Relaxed structures from a DFT study of N on As's site at the intrinsic stacking fault on (111) in AlAs (F-43m)

They can include metastable forms and reference structures, such as a clean host or a free molecule. Learned potentials proposed many of the starting structures, and made any amorphous part.

A guest at one site (Al96As95N), relaxed in r2SCAN:
192
Lattice="12.0466 -6.9551 0 0 13.9102 0 0 0 26.2534" pbc="T T T"
As 8.031 0 2.443
As 4.016 6.955 2.443
As 6.039 -3.487 2.463
As 10.042 -3.478 2.46
As 0 0 2.457
As 4.014 -0.003 2.46
As 2.005 3.477 2.46
As 6.008 3.468 2.463
As 10.038 3.48 2.46
As 0 6.972 2.463
As 8.033 6.952 2.46
As 2.01 10.435 2.46
Al 8.047 -4.646 3.304
Al 2.005 -1.158 3.287
Al 6.028 -1.163 3.272
Al 10.04 -1.154 3.272
Al 0 2.314 3.287
Al 4 2.309 3.304
Al 8.026 2.316 3.272
Al 2.007 5.801 3.272
Al 6.019 5.792 3.272
Al 10.042 5.797 3.287
Al 0 9.291 3.303
Al 4.021 9.271 3.272
As 6.031 -1.166 5.732
As 10.041 -1.15 5.732
As 8.023 2.314 5.732
As 2.007 5.805 5.732
As 6.016 5.79 5.732
As 4.025 9.269 5.732
As 8.064 -4.656 5.778
As 2.006 -1.158 5.755
As 0 2.316 5.755
As 3.983 2.299 5.779
As 10.041 5.797 5.755
As 0 9.311 5.778
Al 8.025 4.632 6.55
Al 10.079 -5.819 6.632
Al 4.023 -2.323 6.55
Al 8.042 -2.322 6.559
Al 1.969 1.136 6.632
Al 6.016 1.151 6.559
Al 10.037 1.169 6.559
Al 0 4.644 6.55
Al 4.006 4.634 6.559
Al 2.011 8.124 6.559
Al 6.031 8.107 6.559
Al 0 11.637 6.632
As 4.023 -2.323 9.002
As 8.045 -2.32 9.017
As 6.016 1.148 9.017
As 10.034 1.171 9.017
As 0.001 4.645 9.002
As 4.003 4.635 9.017
As 8.024 4.632 9.002
As 2.014 8.126 9.017
As 6.032 8.103 9.017
As 10.107 -5.836 9.126
As 1.94 1.12 9.126
As 0.001 11.67 9.126
Al 6.033 -3.483 9.823
Al 10.054 -3.483 9.844
Al 4.005 -0.01 9.844
Al 8.032 0 9.844
Al 1.994 3.472 9.844
Al 6.015 3.472 9.823
Al 10.037 3.492 9.844
Al 8.043 6.945 9.844
Al 0.001 6.965 9.823
Al 4.016 6.955 9.844
Al 2.011 10.447 9.844
Al 0 0 10.276
As 10.107 -3.585 12.3
As 6.041 -3.488 12.286
N 0 0 12.3
As 3.889 -0.005 12.3
As 8.032 0 12.311
As 1.941 3.37 12.3
As 6.007 3.467 12.286
As 10.099 3.589 12.3
As 8.158 6.95 12.3
As 0.001 6.974 12.286
As 4.016 6.955 12.311
As 1.949 10.544 12.3
Al 10.391 -6 12.971
Al 1.656 0.955 12.972
Al 0 11.998 12.971
Al 8.078 -2.369 13.11
Al 4.023 -2.323 13.099
Al 5.957 1.143 13.11
Al 10.059 1.224 13.11
Al 0 4.645 13.099
Al 3.969 4.586 13.11
Al 8.024 4.632 13.099
Al 6.091 8.098 13.11
Al 1.989 8.18 13.11
As 10.105 -5.834 15.474
As 1.942 1.121 15.474
As 0.001 11.668 15.474
As 4.031 -2.327 15.564
As 8.049 -2.33 15.572
As 6.006 1.15 15.572
As 10.041 1.179 15.572
As 3.999 4.625 15.572
As 8.017 4.628 15.563
As 0.001 4.654 15.563
As 2.007 8.134 15.572
As 6.042 8.105 15.572
Al 10.062 -3.512 16.347
Al 3.976 -0.003 16.347
Al 1.986 3.443 16.347
Al 10.058 3.514 16.347
Al 8.072 6.952 16.347
Al 1.99 10.469 16.347
Al 6.036 -3.485 16.389
Al 8.032 0 16.379
Al 6.012 3.47 16.389
Al 0.001 6.969 16.389
Al 4.016 6.955 16.379
Al 0.001 0 16.453
As 6.025 -3.478 18.848
As 10.044 -3.494 18.821
As 4 0.004 18.821
As 8.032 0 18.841
As 2.004 3.462 18.821
As 6.023 3.477 18.848
As 10.051 3.489 18.821
As 0 6.956 18.848
As 4.016 6.955 18.841
As 8.047 6.959 18.821
As 1.997 10.444 18.821
As 0 0 18.896
Al 8.036 -4.64 19.662
Al 2.014 -1.163 19.682
Al 6.014 -1.153 19.654
Al 10.039 -1.171 19.654
Al 0 2.324 19.682
Al 4.011 2.315 19.662
Al 8.042 2.324 19.654
Al 2.009 5.784 19.654
Al 6.033 5.802 19.654
Al 10.034 5.793 19.682
Al 0 9.279 19.662
Al 4.006 9.279 19.654
As 8.033 -4.638 22.126
As 2.012 -1.162 22.143
As 6.02 -1.158 22.122
As 10.04 -1.163 22.122
As 0 2.323 22.143
As 4.014 2.317 22.127
As 8.034 2.32 22.122
As 2.008 5.792 22.122
As 6.027 5.797 22.122
As 10.035 5.793 22.143
As 0 9.275 22.126
As 4.013 9.276 22.122
Al 8.03 -2.318 22.947
Al 6.024 1.16 22.947
Al 10.04 1.158 22.947
Al 4.017 4.637 22.948
Al 2.008 8.113 22.948
Al 6.023 8.115 22.947
Al 10.038 -5.795 22.96
Al 4.02 -2.321 22.962
Al 2.009 1.16 22.96
Al 0 4.641 22.962
Al 8.028 4.634 22.962
Al 0 11.59 22.96
As 10.039 -5.796 25.424
As 4.021 -2.322 25.428
As 8.033 -2.32 25.414
As 2.008 1.159 25.424
As 6.022 1.158 25.414
As 10.039 1.161 25.414
As 0 4.643 25.428
As 4.014 4.635 25.414
As 8.026 4.633 25.428
As 2.008 8.116 25.414
As 6.025 8.113 25.414
As 0 11.591 25.424
Al 6.032 -3.482 26.249
Al 10.039 -3.477 26.247
Al 0 0 26.246
Al 4.016 -0.001 26.247
Al 8.031 0 26.235
Al 2.008 3.478 26.247
Al 6.016 3.473 26.249
Al 10.039 3.477 26.247
Al 0 6.964 26.249
Al 4.016 6.955 26.235
Al 8.031 6.954 26.247
Al 2.009 10.432 26.247

A guest at one site (Al96As95N), relaxed in r2SCAN:
192
Lattice="12.0466 -6.9551 0 0 13.9102 0 0 0 26.2534" pbc="T T T"
As 6.026 -3.478 2.448
As 10.037 -3.477 2.438
As 0 0 2.444
As 4.016 0 2.444
As 8.033 -0.002 2.448
As 2.008 3.478 2.444
As 6.025 3.478 2.438
As 10.037 3.477 2.448
As 0.001 6.957 2.448
As 4.015 6.957 2.448
As 8.03 6.953 2.448
As 2.008 10.431 2.438
Al 8.035 -4.638 3.273
Al 12.045 -4.636 3.266
Al 6.023 -1.159 3.271
Al 10.042 -1.161 3.273
Al 4.017 2.319 3.266
Al 8.028 2.317 3.273
Al 2.008 5.796 3.271
Al 6.02 5.794 3.273
Al 10.039 5.796 3.271
Al 0 9.278 3.273
Al 4.015 9.278 3.273
Al 2.008 12.749 3.266
As 8.039 -4.642 5.739
As 2.008 -1.159 5.732
As 6.023 -1.159 5.734
As 10.047 -1.164 5.739
As 0 2.318 5.732
As 4.015 2.318 5.732
As 8.023 2.313 5.739
As 2.008 5.796 5.734
As 6.015 5.791 5.739
As 10.039 5.796 5.734
As 0 9.282 5.739
As 4.016 9.282 5.739
Al 10.048 -5.802 6.571
Al 4.016 -2.307 6.571
Al 8.032 -2.319 6.554
Al 2.008 1.159 6.551
Al 6.014 1.153 6.571
Al 10.039 1.159 6.554
Al 0.01 4.631 6.571
Al 4.006 4.631 6.571
Al 8.03 4.636 6.554
Al 2.008 8.116 6.554
Al 6.023 8.114 6.554
Al 0 11.603 6.571
As 10.061 -5.805 9.04
As 4.012 -2.296 9.04
As 8.028 -2.317 9.013
As 2.008 1.159 9.016
As 6.002 1.15 9.04
As 10.039 1.159 9.015
As 0.018 4.622 9.04
As 3.997 4.622 9.04
As 8.034 4.638 9.013
As 2.008 8.111 9.013
As 6.023 8.114 9.015
As 0.003 11.615 9.04
Al 6.018 -3.475 9.843
Al 10.036 -3.476 9.839
Al 8.026 0.003 9.843
Al 6.026 3.479 9.839
Al 10.044 3.48 9.843
Al 0 6.949 9.843
Al 4.016 6.949 9.843
Al 8.037 6.958 9.843
Al 2.008 10.429 9.839
Al 0.035 0.02 9.913
Al 3.981 0.02 9.913
Al 2.008 3.437 9.913
As 10.032 -3.474 12.298
As 8.022 0.006 12.309
As 12.045 -0.012 12.309
As 6.03 3.481 12.298
As 10.049 3.482 12.309
As 4.017 6.943 12.309
As 8.04 6.961 12.309
As 2.008 10.424 12.298
As 6.013 10.437 12.309
As 0.066 0.038 12.414
As 3.95 0.038 12.414
As 2.008 3.401 12.414
Al 10.049 -5.786 13.136
Al 8.025 -2.315 13.123
Al 12.043 -2.333 13.136
Al 6.013 1.169 13.136
Al 10.039 1.159 13.129
Al 4.019 4.622 13.136
Al 8.037 4.64 13.123
Al 2.008 8.107 13.123
Al 6.023 8.114 13.129
Al 0.014 11.595 13.136
Al 4.002 11.595 13.136
Al 2.008 1.159 13.557
As 10.164 -5.79 15.593
As 8.016 -2.31 15.587
As 3.948 -2.213 15.593
N 2.008 1.159 15.581
As 5.899 1.165 15.593
As 10.039 1.159 15.595
As 0.058 4.525 15.593
As 3.958 4.525 15.593
As 8.046 4.645 15.587
As 2.008 8.097 15.587
As 6.024 8.114 15.595
As 0.068 11.697 15.593
Al 0.351 0.202 16.248
Al 3.665 0.202 16.248
Al 2.008 3.072 16.248
Al 10.035 -3.475 16.395
Al 5.974 -3.432 16.392
Al 7.967 0.02 16.393
Al 6.028 3.48 16.396
Al 10.089 3.523 16.393
Al 0.015 6.89 16.392
Al 4.001 6.89 16.392
Al 8.096 6.975 16.393
Al 2.008 10.427 16.395
As 0.064 0.037 18.739
As 3.953 0.037 18.739
As 2.008 3.405 18.739
As 8.019 0.011 18.847
As 12.044 -0.016 18.847
As 10.055 3.483 18.847
As 4.019 6.939 18.847
As 8.044 6.966 18.847
As 6.008 10.439 18.847
As 10.042 -3.479 18.856
As 6.021 3.476 18.856
As 2.008 10.436 18.856
Al 5.976 -1.131 19.601
Al 2.008 5.741 19.601
Al 10.087 5.824 19.601
Al 8.028 -4.624 19.667
Al 10.027 -1.162 19.667
Al 2.008 -1.142 19.662
Al 0.015 2.31 19.662
Al 4.001 2.31 19.662
Al 8.035 2.331 19.667
Al 6.036 5.793 19.667
Al 0.009 9.265 19.667
Al 4.008 9.265 19.667
As 8.026 -4.632 22.128
As 2.008 -1.156 22.123
As 10.033 -1.157 22.128
As 6 -1.145 22.081
As 0.003 2.317 22.123
As 4.014 2.317 22.123
As 8.037 2.323 22.128
As 2.008 5.769 22.081
As 6.03 5.799 22.128
As 10.063 5.81 22.081
As 0.002 9.267 22.128
As 4.015 9.267 22.128
Al 10.04 -5.794 22.941
Al 4.014 -2.318 22.941
Al 8.012 -2.306 22.929
Al 6.023 1.161 22.941
Al 0 4.636 22.941
Al 4.017 4.636 22.941
Al 8.052 4.649 22.929
Al 2.008 8.092 22.929
Al 0.002 11.592 22.941
Al 2.008 1.16 22.952
Al 10.039 1.16 22.953
Al 6.024 8.115 22.953
As 10.038 -5.796 25.406
As 4.017 -2.318 25.406
As 8.023 -2.313 25.398
As 2.008 1.16 25.414
As 6.024 1.159 25.406
As 10.039 1.16 25.416
As 0 4.638 25.406
As 4.016 4.638 25.406
As 8.04 4.642 25.398
As 2.008 8.105 25.398
As 6.024 8.115 25.416
As -0.001 11.592 25.406
Al 6.023 -3.476 26.236
Al 10.034 -3.474 26.223
Al -0.001 0 26.234
Al 4.017 0 26.234
Al 8.03 0 26.236
Al 2.008 3.479 26.234
Al 6.029 3.481 26.223
Al 10.04 3.479 26.236
Al 0.001 6.955 26.236
Al 4.015 6.955 26.236
Al 8.032 6.955 26.236
Al 2.008 10.427 26.223

A guest at one site (Al96As95N), relaxed in r2SCAN:
192
Lattice="12.0466 -6.9551 0 0 13.9102 0 0 0 26.2534" pbc="T T T"
Al 10.054 -3.486 0.025
Al 0.003 0.002 0.005
Al 4.013 0.002 0.006
Al 2.008 3.474 0.006
Al 6.009 3.469 0.025
Al 2.008 10.45 0.025
As 6.03 -3.479 2.456
As 10.07 -3.495 2.499
As 0.003 0.002 2.472
As 4.013 0.002 2.472
As 8.036 -0.005 2.456
As 2.008 3.475 2.472
As 5.992 3.46 2.499
As 10.032 3.476 2.456
As 0.002 6.962 2.456
As 4.014 6.962 2.456
As 8.027 6.95 2.456
As 2.008 10.469 2.499
Al 8.037 -4.642 3.281
Al 6.026 -1.16 3.278
Al 10.047 -1.161 3.281
Al 2.008 -1.113 3.348
Al 0.04 2.296 3.348
Al 3.976 2.296 3.348
Al 8.026 2.313 3.281
Al 12.045 2.326 3.281
Al 2.008 5.799 3.278
Al 6.016 5.794 3.281
Al 10.037 5.795 3.278
Al 4.018 9.281 3.281
As 8.035 -4.64 5.74
As 6.016 -1.154 5.733
As 10.044 -1.16 5.74
As 8.028 2.315 5.74
As 2.008 5.787 5.733
As 6.018 5.795 5.74
As 10.047 5.801 5.733
As -0.001 9.279 5.74
As 4.017 9.279 5.74
As 2.008 -1.075 5.839
As 0.073 2.277 5.839
As 3.943 2.277 5.839
Al 8.025 -2.314 6.539
Al 8.038 4.641 6.539
Al 2.008 8.107 6.539
Al 10.053 -5.787 6.558
Al 4.002 -2.311 6.558
Al 6.01 1.168 6.558
Al 10.039 1.159 6.56
Al -0.001 4.621 6.558
Al 4.017 4.621 6.558
Al 6.024 8.115 6.56
Al 0.015 11.599 6.558
Al 2.008 1.159 6.989
As 10.165 -5.801 9.007
As 8.019 -2.311 8.994
As 3.957 -2.207 9.007
N 2.008 1.159 9.012
As 5.898 1.154 9.007
As 10.039 1.159 9.019
As 0.067 4.531 9.007
As 3.949 4.53 9.007
As 8.044 4.644 8.994
As 2.008 8.1 8.994
As 6.024 8.114 9.019
As 0.059 11.703 9.007
Al 0.352 0.203 9.689
Al 3.664 0.203 9.689
Al 2.008 3.071 9.689
Al 10.04 -3.478 9.798
Al 5.981 -3.428 9.82
Al 7.967 0.012 9.82
Al 6.023 3.477 9.799
Al 10.082 3.527 9.82
Al 0.022 6.894 9.82
Al 3.994 6.894 9.82
Al 8.096 6.967 9.82
Al 2.008 10.434 9.798
As 0.066 0.038 12.188
As 3.95 0.038 12.188
As 2.008 3.402 12.188
As 6.008 -3.467 12.282
As 10.026 -3.47 12.266
As 8.015 0.008 12.281
As 6.036 3.485 12.266
As 10.054 3.488 12.281
As 0.001 6.937 12.282
As 4.014 6.937 12.281
As 8.048 6.963 12.282
As 2.008 10.418 12.266
Al 10.078 -5.794 13.061
Al 3.995 -2.286 13.061
Al 8.022 -2.313 13.103
Al 5.985 1.161 13.061
Al 10.039 1.159 13.097
Al 0.018 4.602 13.061
Al 3.998 4.602 13.061
Al 8.04 4.642 13.103
Al 2.008 8.103 13.103
Al 6.023 8.114 13.097
Al 0.021 11.624 13.061
Al 2.008 1.159 13.172
As 10.052 -5.803 15.542
As 4.015 -2.303 15.542
As 6.01 1.152 15.542
As 0.013 4.629 15.542
As 4.003 4.629 15.542
As 0.001 11.607 15.542
As 8.035 -2.321 15.57
As 2.008 1.159 15.621
As 10.039 1.159 15.567
As 8.027 4.634 15.57
As 2.008 8.119 15.57
As 6.023 8.114 15.567
Al 6.018 -3.472 16.38
Al 10.051 -3.484 16.373
Al 4.021 -0.003 16.407
Al 8.024 0.002 16.38
Al 2.008 3.484 16.407
Al 6.012 3.471 16.373
Al 10.044 3.483 16.38
Al 0.002 6.948 16.38
Al 4.014 6.948 16.38
Al 8.039 6.957 16.38
Al 12.041 6.952 16.407
Al 2.008 10.446 16.373
As 6.021 -3.475 18.847
As 10.042 -3.479 18.84
As 8.028 0.001 18.847
As 6.02 3.476 18.84
As 10.041 3.48 18.847
As 0.001 6.952 18.847
As 4.015 6.952 18.847
As 8.034 6.956 18.847
As 2.008 10.436 18.84
As 4.02 -0.002 18.867
As 2.008 3.482 18.867
As 12.042 6.953 18.867
Al 8.032 -4.635 19.669
Al 12.045 -4.635 19.681
Al 6.028 -1.162 19.685
Al 10.038 -1.161 19.669
Al 4.018 2.32 19.681
Al 8.03 2.32 19.669
Al 2.008 5.801 19.685
Al 6.024 5.795 19.669
Al 10.035 5.794 19.685
Al 0.002 9.274 19.669
Al 4.014 9.274 19.669
Al 2.008 12.749 19.681
As 8.033 -4.637 22.135
As 2.008 -1.16 22.144
As 10.04 -1.161 22.135
As -0.001 2.319 22.144
As 4.017 2.319 22.144
As 8.029 2.318 22.135
As 6.022 5.794 22.135
As 0.001 9.276 22.135
As 4.015 9.276 22.135
As 6.029 -1.162 22.151
As 2.008 5.802 22.151
As 10.034 5.793 22.151
Al 10.038 -5.796 22.969
Al 4.016 -2.319 22.969
Al 8.039 -2.323 22.972
Al 2.008 1.159 22.965
Al 6.024 1.159 22.969
Al 10.039 1.159 22.957
Al 0 4.638 22.969
Al 4.016 4.638 22.969
Al 8.023 4.632 22.972
Al 2.008 8.124 22.972
Al 6.023 8.115 22.957
Al 0 11.592 22.969
As 10.04 -5.798 25.434
As 4.017 -2.316 25.434
As 8.045 -2.326 25.439
As 2.008 1.159 25.429
As 6.022 1.157 25.434
As 10.039 1.159 25.42
As 0.002 4.637 25.434
As 4.014 4.637 25.434
As 8.017 4.629 25.439
As 2.008 8.131 25.439
As 6.023 8.115 25.42
As -0.001 11.594 25.434
Al 6.028 -3.479 26.249
Al 8.035 -0.003 26.249
Al 10.035 3.477 26.249
Al 0.001 6.96 26.249
Al 4.015 6.96 26.249
Al 8.028 6.952 26.249

A guest at one site (Al96As95N), relaxed in r2SCAN:
192
Lattice="12.0466 -6.9551 0 0 13.9102 0 0 0 26.2534" pbc="T T T"
Al 10.036 -3.492 0.001
Al 4.003 0.011 0.001
Al 8.031 0.001 0
Al 2.01 3.463 0.001
Al 10.054 3.484 0.001
Al 4.016 6.956 0
Al 8.043 6.966 0.001
Al 1.993 10.439 0.002
Al 0 0.001 0.423
As 6.013 -3.47 2.445
N 0 0.001 2.446
As 6.034 3.485 2.444
As 0 6.944 2.445
As 10.104 -3.582 2.451
As 3.892 -0.002 2.451
As 8.031 0.001 2.458
As 1.943 3.373 2.451
As 10.098 3.587 2.451
As 4.016 6.956 2.458
As 8.155 6.953 2.451
As 1.949 10.543 2.451
Al 1.657 -0.956 3.118
Al 0 1.915 3.118
Al 10.39 5.999 3.118
Al 8.034 -4.637 3.246
Al 4.013 2.318 3.247
Al 0 9.278 3.246
Al 10.057 -1.22 3.255
Al 5.961 -1.142 3.255
Al 8.076 2.366 3.255
Al 1.99 5.735 3.255
Al 6.086 5.813 3.255
Al 3.971 9.321 3.255
As 1.945 -1.122 5.606
As 0 2.247 5.606
As 10.101 5.833 5.606
As 8.035 -4.638 5.71
As 10.036 -1.173 5.71
As 6.011 -1.148 5.709
As 4.012 2.318 5.71
As 8.046 2.325 5.709
As 2.01 5.782 5.709
As 6.035 5.807 5.709
As 0 9.279 5.71
As 4.001 9.28 5.709
Al 10.052 -5.802 6.524
Al 3.97 -2.291 6.466
Al 8.02 -2.322 6.527
Al 1.995 1.153 6.524
Al 6.025 1.172 6.527
Al 10.048 1.153 6.527
Al 0 4.585 6.465
Al 4.027 4.633 6.527
Al 8.077 4.664 6.465
Al 1.998 8.108 6.527
Al 6.022 8.127 6.527
Al 0 11.608 6.524
As 3.992 -2.304 8.945
As 0 4.611 8.945
As 8.054 4.652 8.945
As 10.041 -5.796 8.984
As 8.025 -2.316 8.987
As 2.005 1.159 8.984
As 6.027 1.165 8.987
As 10.041 1.155 8.987
As 4.021 4.639 8.987
As 2.006 8.11 8.987
As 6.02 8.12 8.987
As 0 11.596 8.984
Al 6.004 -3.465 9.796
Al 10.038 -3.478 9.809
Al 0 0.001 9.819
Al 4.014 0.003 9.809
Al 8.031 0.001 9.816
Al 2.009 3.477 9.809
Al 6.042 3.49 9.796
Al 10.041 3.479 9.809
Al 0 6.935 9.796
Al 4.016 6.956 9.816
Al 8.033 6.958 9.809
Al 2.006 10.434 9.809
As 6.016 -3.472 12.272
As 10.039 -3.476 12.282
As 0 0.001 12.288
As 4.016 0 12.282
As 8.031 0.001 12.286
As 2.007 3.479 12.282
As 6.031 3.483 12.272
As 10.038 3.479 12.282
As 0 6.948 12.272
As 4.015 6.956 12.286
As 8.031 6.955 12.282
As 2.008 10.434 12.282
Al 10.037 -5.794 13.113
Al 4.014 -2.317 13.119
Al 8.027 -2.319 13.109
Al 2.009 1.161 13.113
Al 6.023 1.164 13.109
Al 10.042 1.158 13.109
Al 0 4.636 13.119
Al 4.019 4.636 13.109
Al 8.032 4.638 13.119
Al 2.004 8.113 13.109
Al 6.023 8.119 13.109
Al 0 11.591 13.113
As 10.039 -5.795 15.585
As 4.018 -2.319 15.592
As 8.031 -2.32 15.581
As 2.008 1.16 15.585
As 6.021 1.161 15.581
As 10.04 1.161 15.581
As 0 4.641 15.592
As 4.015 4.636 15.581
As 8.028 4.636 15.592
As 2.006 8.117 15.581
As 6.025 8.116 15.581
As 0 11.592 15.585
Al 6.029 -3.48 16.415
Al 10.039 -3.478 16.411
Al 0 0.001 16.407
Al 4.015 0.002 16.411
Al 8.031 0.001 16.402
Al 2.008 3.478 16.411
Al 6.018 3.475 16.415
Al 10.04 3.479 16.411
Al 0 6.962 16.415
Al 4.016 6.956 16.402
Al 8.032 6.957 16.411
Al 2.007 10.434 16.411
As 6.036 -3.484 18.881
As 10.041 -3.477 18.877
As 0 0.001 18.871
As 4.014 -0.001 18.877
As 8.031 0.001 18.864
As 2.005 3.478 18.877
As 6.01 3.471 18.881
As 10.038 3.48 18.877
As 0 6.971 18.881
As 4.015 6.956 18.864
As 8.033 6.954 18.877
As 2.008 10.436 18.877
Al 8.045 -4.644 19.719
Al 2.005 -1.157 19.702
Al 6.026 -1.161 19.692
Al 10.04 -1.155 19.692
Al 0 2.316 19.702
Al 4.001 2.311 19.719
Al 8.027 2.318 19.692
Al 2.007 5.8 19.692
Al 6.021 5.794 19.692
Al 10.042 5.798 19.702
Al 0 9.291 19.719
Al 4.019 9.273 19.692
As 8.062 -4.654 22.193
As 2.006 -1.157 22.168
As 6.027 -1.163 22.153
As 10.041 -1.153 22.153
As 0 2.317 22.168
As 3.985 2.301 22.194
As 8.025 2.318 22.153
As 2.006 5.803 22.153
As 6.019 5.792 22.153
As 10.041 5.798 22.168
As 0 9.31 22.194
As 4.022 9.273 22.153
Al 10.078 -5.818 23.042
Al 4.018 -2.319 22.976
Al 8.038 -2.32 22.977
Al 1.969 1.137 23.042
Al 6.018 1.156 22.977
Al 10.038 1.167 22.977
Al 0 4.641 22.976
Al 4.009 4.635 22.977
Al 8.028 4.636 22.976
Al 2.009 8.122 22.977
Al 6.029 8.111 22.977
Al 0 11.638 23.042
As 4.008 -2.313 25.432
As 8.035 -2.32 25.435
As 6.02 1.158 25.435
As 10.039 1.165 25.435
As 0 4.629 25.432
As 4.011 4.636 25.435
As 8.039 4.642 25.432
As 2.008 8.12 25.435
As 6.027 8.113 25.435
As 10.11 -5.836 25.533
As 1.937 1.119 25.533
As 0 11.675 25.533
Al 6.018 -3.473 26.24
Al 6.029 3.482 26.24
Al 0 6.949 26.24

A guest at one site (Al96As95N), relaxed in r2SCAN:
192
Lattice="12.0466 -6.9551 0 0 13.9102 0 0 0 26.2534" pbc="T T T"
As 0.063 0.037 2.327
As 3.953 0.037 2.327
As 2.008 3.406 2.327
As 10.042 -3.479 2.432
As 8.019 0.011 2.43
As 12.044 -0.015 2.43
As 6.02 3.476 2.432
As 10.054 3.483 2.43
As 4.018 6.94 2.43
As 8.043 6.966 2.43
As 2.008 10.437 2.432
As 6.009 10.439 2.43
Al 8.029 -4.624 3.249
Al 10.028 -1.163 3.249
Al 2.008 -1.144 3.246
Al 5.978 -1.132 3.186
Al 0.013 2.312 3.246
Al 4.003 2.312 3.246
Al 8.033 2.331 3.249
Al 2.008 5.744 3.186
Al 6.035 5.792 3.249
Al 10.085 5.823 3.186
Al 0.01 9.267 3.249
Al 4.006 9.267 3.249
As 8.027 -4.632 5.71
As 2.008 -1.156 5.707
As 10.033 -1.157 5.71
As 6 -1.145 5.665
As 0.002 2.318 5.707
As 4.013 2.318 5.707
As 8.036 2.323 5.71
As 2.008 5.77 5.665
As 6.029 5.798 5.71
As 10.062 5.81 5.665
As 0.002 9.268 5.71
As 4.014 9.268 5.71
Al 10.04 -5.794 6.524
Al 4.014 -2.318 6.524
Al 8.012 -2.307 6.512
Al 2.008 1.16 6.535
Al 6.023 1.162 6.524
Al 10.039 1.16 6.535
Al -0.001 4.636 6.524
Al 4.017 4.636 6.524
Al 8.051 4.649 6.512
Al 2.008 8.093 6.512
Al 6.023 8.115 6.535
Al 0.002 11.592 6.524
As 10.039 -5.796 8.988
As 4.016 -2.318 8.988
As 8.023 -2.313 8.98
As 2.008 1.16 8.996
As 6.024 1.159 8.988
As 10.039 1.16 8.998
As 0.001 4.638 8.988
As 4.015 4.638 8.988
As 8.039 4.642 8.98
As 2.008 8.106 8.98
As 6.023 8.115 8.998
As -0.001 11.593 8.988
Al 6.023 -3.475 9.824
Al 10.035 -3.474 9.812
Al 0 0 9.823
Al 4.016 0 9.823
Al 8.029 0 9.824
Al 2.008 3.479 9.823
Al 6.028 3.481 9.812
Al 10.04 3.48 9.824
Al 0.001 6.954 9.824
Al 4.014 6.954 9.824
Al 8.033 6.955 9.824
Al 2.008 10.428 9.812
As 6.025 -3.475 12.296
As 10.039 -3.477 12.287
As 0 0 12.294
As 4.016 0 12.294
As 8.03 -0.002 12.296
As 2.008 3.479 12.294
As 6.023 3.478 12.287
As 10.038 3.48 12.296
As 0.003 6.956 12.296
As 4.013 6.956 12.296
As 8.033 6.953 12.296
As 2.008 10.433 12.287
Al 10.04 -5.794 13.125
Al 4.014 -2.318 13.125
Al 8.036 -2.321 13.13
Al 2.008 1.16 13.122
Al 6.022 1.161 13.125
Al 10.039 1.16 13.121
Al -0.001 4.636 13.125
Al 4.016 4.636 13.125
Al 8.026 4.634 13.13
Al 2.008 8.12 13.13
Al 6.023 8.115 13.121
Al 0.002 11.592 13.125
As 10.041 -5.797 15.598
As 4.016 -2.315 15.598
As 8.044 -2.326 15.604
As 2.008 1.16 15.594
As 6.022 1.158 15.598
As 10.039 1.16 15.59
As 0.003 4.636 15.598
As 4.013 4.636 15.598
As 8.018 4.63 15.604
As 2.008 8.13 15.604
As 6.024 8.115 15.59
As 0 11.595 15.598
Al 6.027 -3.477 16.414
Al 10.054 -3.486 16.441
Al 0.004 0.002 16.423
Al 4.013 0.002 16.423
Al 8.033 -0.002 16.414
Al 2.008 3.474 16.423
Al 6.009 3.47 16.441
Al 10.036 3.478 16.414
Al 0.002 6.958 16.414
Al 4.014 6.958 16.414
Al 8.029 6.953 16.414
Al 2.008 10.45 16.441
As 6.029 -3.478 18.874
As 10.07 -3.495 18.915
As 0.002 0.001 18.89
As 4.014 0.001 18.89
As 8.035 -0.004 18.874
As 2.008 3.476 18.89
As 5.993 3.46 18.915
As 10.033 3.477 18.874
As 0.002 6.961 18.874
As 4.014 6.961 18.874
As 8.028 6.951 18.874
As 2.008 10.469 18.915
Al 8.037 -4.641 19.698
Al 6.026 -1.16 19.698
Al 10.045 -1.162 19.698
Al 8.026 2.315 19.698
Al 2.008 5.799 19.698
Al 6.017 5.794 19.698
Al 10.037 5.795 19.698
Al -0.001 9.281 19.698
Al 4.017 9.281 19.698
Al 2.008 -1.114 19.763
Al 0.039 2.296 19.763
Al 3.977 2.296 19.763
As 8.035 -4.639 22.156
As 6.016 -1.154 22.154
As 10.043 -1.161 22.156
As 8.027 2.316 22.156
As 2.008 5.787 22.154
As 6.019 5.794 22.156
As 10.047 5.801 22.154
As 0 9.279 22.156
As 4.016 9.278 22.156
As 2.008 -1.077 22.254
As 0.071 2.278 22.254
As 3.945 2.278 22.254
Al 10.051 -5.785 22.976
Al 8.025 -2.315 22.962
Al 12.044 -2.334 22.976
Al 6.011 1.17 22.976
Al 10.039 1.16 22.974
Al 4.018 4.621 22.976
Al 8.037 4.641 22.962
Al 2.008 8.108 22.962
Al 6.024 8.115 22.974
Al 0.015 11.598 22.976
Al 4.001 11.598 22.976
Al 2.008 1.16 23.397
As 10.163 -5.798 25.426
As 8.02 -2.312 25.419
As 3.956 -2.209 25.426
N 2.008 1.16 25.42
As 5.9 1.157 25.426
As 10.039 1.16 25.432
As 0.065 4.531 25.426
As 3.951 4.531 25.426
As 8.042 4.644 25.419
As 2.008 8.102 25.419
As 6.024 8.115 25.432
As 0.06 11.701 25.426
Al 0.351 0.203 26.093
Al 3.665 0.203 26.093
Al 2.008 3.073 26.093
Al 10.042 -3.478 26.222
Al 5.979 -3.431 26.23
Al 7.969 0.016 26.23
Al 6.021 3.477 26.222
Al 10.084 3.524 26.23
Al 0.018 6.894 26.23
Al 3.998 6.894 26.23
Al 8.094 6.972 26.23
Al 2.008 10.436 26.222
